Relaxed structures from a DFT study of amorphous YAl; melt-quenched

They can include metastable forms, forms that only their symmetry keeps from distorting, and reference structures, such as a clean host or a free molecule. Many lattices were held, and may come from another functional. Learned potentials proposed many of the starting structures, and made any amorphous part.

A cell of the glass (70 Al and 70 Y atoms), relaxed in PBEsol with its volume free:
140
Lattice="14.9585 0 0 0 14.9585 0 0 0 14.9585" pbc="T T T"
Y 8.693 1.929 0.126
Y 14.24 13.61 0.169
Y 11.837 0.97 0.299
Y 11.002 4.873 0.428
Y 4.638 12.64 0.425
Al 7.754 4.805 0.488
Al 9.529 9.1 0.458
Y 11.686 11.493 0.566
Al 5.072 5.429 0.677
Y 3.81 8.391 0.802
Al 7.305 14.355 0.967
Al 3.48 3.159 1.177
Y 0.024 4.16 1.212
Y 1.435 11.098 1.233
Al 13.996 9.218 1.298
Y 2.066 0.311 1.397
Al 0.848 7.168 1.363
Al 9.758 13.626 1.658
Al 13.203 6.586 1.804
Al 8.926 6.799 1.894
Al 6.509 3.095 2.036
Y 6.982 9.207 2.237
Al 9.465 11.072 2.38
Y 5.134 0.605 2.604
Al 12.28 14.007 2.599
Al 11.568 3.075 2.945
Al 8.954 4.075 2.857
Al 0.322 13.457 2.925
Y 14.122 1.364 3.03
Y 2.764 5.68 3.037
Y 11.212 8.657 2.981
Al 4.134 10.726 3.154
Al 3.258 13.213 3.161
Al 2.081 8.845 3.343
Y 6.931 12.481 3.283
Y 9.225 0.969 3.446
Al 1.808 2.702 3.352
Al 11.114 5.726 3.43
Y 6.311 5.792 3.403
Y 13.288 11.258 3.475
Al 4.415 3.39 3.881
Al 4.549 8.104 3.912
Y 14.359 8.232 4.383
Y 14.054 4.685 4.558
Al 8.794 10.362 4.738
Y 10.47 13.015 4.748
Y 8.702 7.279 4.841
Y 1.379 11.496 4.933
Y 7.014 2.844 5.138
Al 6.284 10.008 5.147
Al 13.589 13.788 5.075
Al 6.795 14.816 5.103
Y 1.519 0.041 5.195
Al 4.318 1.311 5.524
Y 12.137 1.36 5.736
Al 2.299 3.614 5.767
Y 10.152 3.851 5.757
Al 3.62 9.771 5.848
Y 4.431 12.982 5.972
Y 2.373 6.95 6.073
Y 11.704 6.839 6.249
Y 11.33 10.08 6.207
Al 14.914 2.396 6.274
Al 9.045 0.662 6.559
Y 5.443 7.401 6.668
Y 7.822 12.511 6.846
Al 7.574 5.304 6.863
Al 0.786 9.395 6.918
Al 14.534 6.636 6.964
Y 13.775 11.983 7.43
Al 12.84 4.091 7.532
Al 5.878 0.6 7.602
Al 5.657 10.495 7.631
Y 4.714 3.927 7.675
Y 8.208 8.758 7.737
Al 1.807 12.939 7.746
Y 2.616 1.156 8.046
Al 13.438 8.912 8.046
Y 10.995 13.853 8.263
Y 1.011 4.373 8.399
Al 10.976 2.045 8.473
Y 14.148 0.499 8.551
Y 7.894 2.807 8.707
Al 10.936 8.381 8.738
Al 9.879 11.065 8.653
Y 9.914 5.557 8.827
Y 3.146 9.72 8.776
Al 3.584 6.527 8.961
Al 1.005 7.536 9.034
Al 7.331 11.138 9.542
Y 4.743 12.825 9.457
Y 7.871 14.515 9.628
Y 6.527 6.168 9.691
Y 13.086 6.493 9.722
Y 0.409 10.669 9.831
Y 12.174 10.486 10.404
Al 13.337 13.196 10.427
Y 4.865 1.055 10.544
Al 1.093 1.921 10.575
Al 10.078 3.252 10.636
Y 13.198 3.336 10.667
Y 1.534 13.766 10.653
Y 5.658 9.003 10.905
Al 6.059 3.635 11.013
Y 3.153 4.063 11.048
Y 9.068 8.594 11.123
Al 0.529 5.569 11.171
Y 10.761 0.421 11.376
Y 9.303 12.234 11.482
Al 14.723 8.343 11.556
Y 2.742 7.572 11.701
Al 7.946 1.925 11.82
Al 11.302 5.396 11.977
Al 12.051 8.062 12.113
Al 6.112 11.777 12.064
Y 14.12 0.48 12.337
Y 8.339 4.919 12.443
Al 4.034 13.643 12.357
Y 2.952 10.78 12.459
Al 5.163 5.76 12.613
Al 0.577 3.437 12.887
Al 12.06 13.009 12.892
Y 6.795 14.474 13.042
Al 10.721 2.883 13.098
Al 10.721 10.145 13.122
Y 2.637 1.295 13.279
Y 14.136 10.727 13.25
Al 10.005 7.127 13.593
Y 13.945 6.277 13.653
Al 13.156 3.343 13.816
Al 1.823 13.252 13.767
Al 5.48 9.989 13.919
Y 5.668 2.828 13.977
Al 9.709 14.057 13.982
Al 1.149 8.596 14.101
Y 2.471 5.426 14.219
Y 7.05 7.496 14.226
Y 8.048 11.525 14.596
Al 12.022 8.378 14.844
Al 14.804 1.551 14.932

A cell of the glass (70 Al and 70 Y atoms), relaxed in PBEsol with its volume free:
140
Lattice="14.9876 0 0 0 14.9876 0 0 0 14.9876" pbc="T T T"
Y 12.945 3.466 0.116
Al 0.113 6.451 0.117
Al 7.702 9.981 0.092
Y 8.312 12.958 0.159
Al 6.426 6.125 0.341
Al 0.021 9.201 0.589
Y 10.296 0.57 0.886
Al 4.332 1.792 0.864
Y 3.444 5.028 0.884
Y 4.304 13.691 0.893
Y 9.318 5.096 0.998
Al 6.955 0.71 1.233
Y 4.908 8.764 1.204
Al 11.291 12.596 1.228
Y 0.85 1.749 1.292
Al 6.186 11.419 1.69
Al 7.883 7.908 1.805
Al 12.35 10.037 1.758
Al 1.259 12.835 1.801
Al 10.613 7.889 1.925
Y 9.313 10.541 2.441
Y 6.067 3.535 2.612
Al 13.893 7.829 2.581
Al 10.686 2.9 2.686
Y 13.62 14.213 2.655
Y 0.413 4.763 2.783
Y 1.947 7.926 2.807
Al 2.486 14.897 2.921
Al 13.337 2.559 2.957
Y 12.068 5.491 2.954
Al 5.183 0.694 3.175
Al 3.033 2.694 3.317
Y 14.808 10.733 3.403
Al 10.132 13.658 3.361
Y 5.931 6.463 3.53
Y 3.515 11.553 3.474
Y 7.1 13.363 3.692
Al 8.759 4.436 3.778
Al 3.098 5.429 3.92
Y 8.486 1.376 3.954
Y 6.765 10.106 4.438
Y 9.118 7.191 4.614
Al 4.258 8.652 4.597
Al 0.981 13.381 4.583
Y 11.834 9.232 4.672
Al 12.156 12.363 4.654
Y 11.865 0.793 4.845
Y 0.454 1.433 4.81
Al 9.545 11.524 5.095
Al 6.005 2.114 5.319
Al 13.569 4.116 5.287
Al 1.973 9.667 5.384
Al 4.145 3.824 5.646
Y 14.788 7.364 5.622
Y 3.581 0.239 5.653
Al 11.847 6.357 5.768
Al 5.046 12.519 5.774
Y 10.538 3.628 6.013
Y 7.198 4.724 6.316
Al 6.333 7.724 6.292
Al 14.197 10.497 6.351
Al 6.576 14.778 6.386
Y 9.643 14.061 6.486
Y 3.432 6.674 6.705
Y 1.269 3.947 6.788
Y 8.99 9.447 7.031
Al 8.14 1.889 7.055
Y 2.016 12.209 7.12
Y 13.612 13.677 7.104
Al 11.496 11.293 7.182
Al 13.636 2.169 7.279
Al 7.327 12.277 7.319
Al 9.809 6.167 7.678
Y 4.98 10.149 7.663
Y 12.114 8.335 7.934
Al 1.921 9.224 7.979
Al 4.68 13.612 8.101
Y 4.948 2.389 8.183
Y 1.355 0.74 8.27
Y 12.672 5.059 8.34
Y 10.862 1.315 8.396
Al 5.581 5.352 8.905
Al 2.997 4.912 9.053
Y 0.588 6.687 9.145
Y 7.488 7.552 9.191
Y 14.425 10.411 9.342
Y 7.55 14.941 9.324
Al 7.656 10.609 9.358
Y 8.263 3.876 9.487
Al 0.416 13.168 9.524
Al 14.706 3.348 9.589
Y 10.025 12.563 9.635
Al 13.777 0.656 9.772
Al 10.107 9.556 9.767
Y 3.743 7.69 9.912
Al 2.181 2.765 10.334
Y 3.981 0.224 10.429
Al 12.883 12.796 10.403
Y 2.774 11.18 10.602
Y 5.848 12.505 10.637
Al 13.264 7.791 10.657
Y 10.482 6.699 10.808
Al 11.519 0.053 10.937
Al 4.52 3.871 10.933
Al 5.764 9.538 10.982
Y 11.637 3.247 11.051
Al 6.312 2.073 11.246
Al 1.331 14.708 11.388
Y 12.098 10.195 11.942
Y 6.157 6.061 12.04
Al 0.159 11.866 12.033
Y 9.031 1.15 12.139
Al 8.291 13.249 12.104
Y 14.036 5.366 12.194
Y 8.592 10.284 12.181
Y 14.842 2.084 12.425
Al 8.885 4.583 12.403
Y 2.499 5.655 12.365
Al 13.884 14.247 12.425
Y 0.545 8.712 12.459
Al 3.551 13.348 12.695
Al 3.722 8.734 12.781
Y 3.247 2.175 13.143
Al 11.82 1.265 13.249
Y 11.146 13.21 13.233
Al 11.217 5.286 13.43
Y 6.053 14.948 13.356
Al 6.323 8.522 13.479
Y 5.474 11.338 13.625
Y 9.05 7.499 13.981
Al 10.08 3.003 14.12
Y 6.687 3.238 14.145
Y 1.314 14.358 14.27
Al 0.958 4.016 14.441
Y 12.451 7.769 14.469
Al 10.636 10.43 14.625
Y 2.23 10.947 14.616
Al 2.37 7.823 14.84
Y 13.874 11.879 14.796
Al 13.452 0.234 14.863

A cell of the glass (70 Al and 70 Y atoms), relaxed in PBEsol with its volume free:
140
Lattice="15.0253 0 0 0 15.0253 0 0 0 15.0253" pbc="T T T"
Y 2.077 7.616 0.235
Y 10.9 14.001 0.177
Y 10.391 7.813 0.303
Al 11.555 2.074 0.418
Al 7.283 9.317 0.441
Al 5.957 0.754 0.477
Y 1.161 3.198 0.465
Y 12.563 4.826 0.496
Y 6.117 12.391 0.698
Al 13.152 12.027 0.82
Al 13.762 7.643 1.017
Y 3.013 14.473 0.966
Al 8.929 1.408 1.204
Y 14.007 0.117 1.273
Al 0.091 9.99 1.272
Y 6.012 6.704 1.644
Y 3.121 10.747 1.56
Y 9.351 11.142 1.711
Al 3.955 2.282 1.917
Al 0.153 5.671 2.027
Al 8.337 14.014 1.96
Al 8.939 5.897 2.239
Y 6.894 3.339 2.639
Y 12.227 9.739 2.57
Al 11.592 0.782 2.724
Al 5.8 9.527 2.69
Al 3.479 8.017 2.873
Y 0.424 12.413 2.882
Y 10.444 3.471 3.008
Y 13.994 3.125 3.311
Y 2.897 4.928 3.296
Y 11.918 6.611 3.401
Y 5.693 0.017 3.484
Y 11.703 13.021 3.522
Al 5.458 11.905 3.558
Y 8.622 8.518 3.68
Y 0.558 8.382 3.792
Al 3.258 13.208 3.789
Y 1.893 1.112 3.928
Al 14.197 14.834 4.248
Y 9.091 0.631 4.331
Y 8.135 12.673 4.641
Al 13.649 11.05 4.791
Al 4.372 2.468 4.957
Al 5.604 4.697 5.068
Y 5.239 7.565 5.212
Al 12.118 4.39 5.277
Y 8.422 5.536 5.344
Y 3.186 10.368 5.302
Al 6.665 10.225 5.379
Al 12.943 8.531 5.51
Y 12.031 1.325 5.648
Al 7.129 2.498 5.552
Al 0.762 3.42 5.744
Y 10.67 10.552 5.758
Y 1.235 13.19 5.944
Al 9.758 3.021 6.084
Al 3.967 0.062 6.225
Al 10.502 7.562 6.208
Al 13.184 13.265 6.297
Al 10.457 13.635 6.339
Y 5.171 12.507 6.392
Al 6.77 14.951 6.385
Y 14.641 6.165 6.517
Al 2.169 7.82 6.455
Y 3.195 4.986 6.746
Al 2.577 2.029 7.01
Y 14.939 9.94 7.134
Y 14.859 0.776 7.17
Al 13.538 3.395 7.314
Y 7.693 8.349 7.388
Al 6.141 5.674 7.699
Y 11.021 5.024 7.861
Y 9.008 0.91 8.08
Y 5.464 2.537 8.111
Y 8.293 12.133 8.095
Al 8.25 3.965 8.157
Al 4.216 7.605 8.228
Al 2.817 12.103 8.161
Al 11.915 14.891 8.18
Y 12.417 8.016 8.572
Y 11.768 11.895 8.72
Al 1.684 6.582 8.893
Al 9.921 9.58 8.88
Y 5.306 10.312 9.059
Y 14.9 12.857 9.107
Y 5.552 14.119 9.142
Al 13.775 5.122 9.248
Y 2.387 0.071 9.327
Y 1.315 3.535 9.252
Al 4.083 5.078 9.626
Y 1.811 9.625 9.564
Y 11.896 2.43 9.82
Y 8.945 6.618 9.846
Al 14.602 1.151 10.191
Al 6.099 7.479 10.213
Al 13.687 10.087 10.31
Al 7.197 1.062 10.545
Al 12.594 14.421 10.547
Al 11.744 5.665 10.763
Al 7.904 9.486 10.777
Al 9.763 11.493 10.783
Al 7.033 12.113 10.967
Y 14.786 7.208 11.091
Y 3.239 12.156 11.095
Y 4.551 2.257 11.294
Y 8.666 3.574 11.322
Y 9.566 14.362 11.305
Y 3.345 7.625 11.401
Al 5.757 5.212 11.74
Y 11.016 8.84 11.735
Al 0.407 11.353 11.7
Al 0.297 14.119 11.782
Al 1.489 1.951 11.912
Y 14.212 3.915 12.104
Y 12.546 12.251 12.451
Al 2.775 14.607 12.609
Y 2.62 4.712 12.658
Y 5.641 14.218 12.748
Al 11.362 3.596 12.905
Al 10.124 5.966 12.867
Y 12.98 0.951 12.998
Y 5.336 9.946 13.044
Y 7.544 7.312 13.108
Al 2.218 10.03 13.145
Al 12.655 6.682 13.169
Al 7.192 1.81 13.258
Al 9.841 1.407 13.463
Y 14.058 9.387 13.549
Y 8.611 11.256 13.478
Al 4.714 6.807 13.883
Al 3.426 1.718 14.019
Al 3.628 12.269 14.012
Al 0.831 0.552 14.093
Al 0.009 5.973 14.09
Al 8.138 14.369 14.266
Y 0.631 12.529 14.379
Y 5.334 3.927 14.584
Al 11.358 10.545 14.582
Y 8.891 4.1 14.848
